Relaxed structures: Fm-3m PaAs(100) on P63/mmc Ru(10-10)

2 cells of PaAs(100) on 3 of Ru(10-10), with [011] along [0001]; the film is strained by +4.6% and −0.7% in the plane and −0.4% along its normal. The learned potential PET-MAD placed the film on the substrate, for up to three pairs of terminations. DFT then relaxed up to 6 Å on each side of the interface, with the rest of the substrate held and the rest of the film rigid, and the same atoms of each slab alone.

The interface (8 As, 8 Pa and 30 Ru atoms), relaxed in r2SCAN+rVV10:
46
Lattice="0 4.2669 0 -8.0975 0 0 0 0 34.56" pbc="T T F"
Ru -8.097 3.196 6.905
Ru -5.397 3.196 6.905
Ru -2.698 3.196 6.905
Ru -6.746 1.063 7.567
Ru -4.047 1.063 7.567
Ru -1.348 1.063 7.567
Ru -6.749 3.199 9.09
Ru -4.05 3.199 9.09
Ru -1.35 3.199 9.09
Ru -5.399 1.065 9.86
Ru -2.699 1.065 9.86
Ru 0 1.065 9.86
Ru -5.399 3.2 11.444
Ru -2.7 3.2 11.444
Ru -0.001 3.2 11.444
Ru -6.748 1.066 12.197
Ru -4.049 1.066 12.217
Ru -1.351 1.066 12.216
Ru -6.749 3.201 13.742
Ru -4.043 3.198 13.772
Ru -1.357 3.198 13.771
Ru -5.4 1.068 14.557
Ru -2.7 1.064 14.553
Ru 0 1.068 14.557
Ru -5.394 3.199 16.055
Ru -2.7 3.2 16.087
Ru -0.007 3.199 16.054
Ru -6.749 1.052 16.914
Ru -4.047 1.062 16.897
Ru -1.353 1.063 16.897
Pa -0.609 3.25 18.706
Pa -4.783 3.25 18.707
As -2.697 1.119 19.031
As -6.745 1.121 19.289
As -4.708 3.275 21.804
As -0.685 3.275 21.804
Pa -2.697 1.141 21.875
Pa -6.745 1.146 21.955
As -6.751 1.108 24.711
As -2.702 1.108 24.711
Pa -4.72 3.238 24.793
Pa -0.671 3.238 24.793
Pa -6.749 0.942 27.433
Pa -2.7 0.942 27.433
As -4.729 3.053 27.768
As -0.681 3.053 27.768

The strained slab of Fm-3m PaAs(100) alone (8 As and 8 Pa atoms), relaxed in r2SCAN+rVV10:
16
Lattice="0 4.2669 0 -8.0975 0 0 0 0 22.4" pbc="T T F"
As -6.74 1.321 6.714
As -2.691 1.321 6.714
Pa -4.716 3.458 7.059
Pa -0.667 3.458 7.059
Pa -6.741 1.33 9.722
Pa -2.692 1.33 9.722
As -4.716 3.465 9.834
As -0.668 3.465 9.833
As -6.745 1.324 12.587
As -2.697 1.324 12.587
Pa -4.714 3.454 12.669
Pa -0.665 3.454 12.669
Pa -6.743 1.157 15.309
Pa -2.694 1.157 15.309
As -4.724 3.268 15.644
As -0.675 3.268 15.644
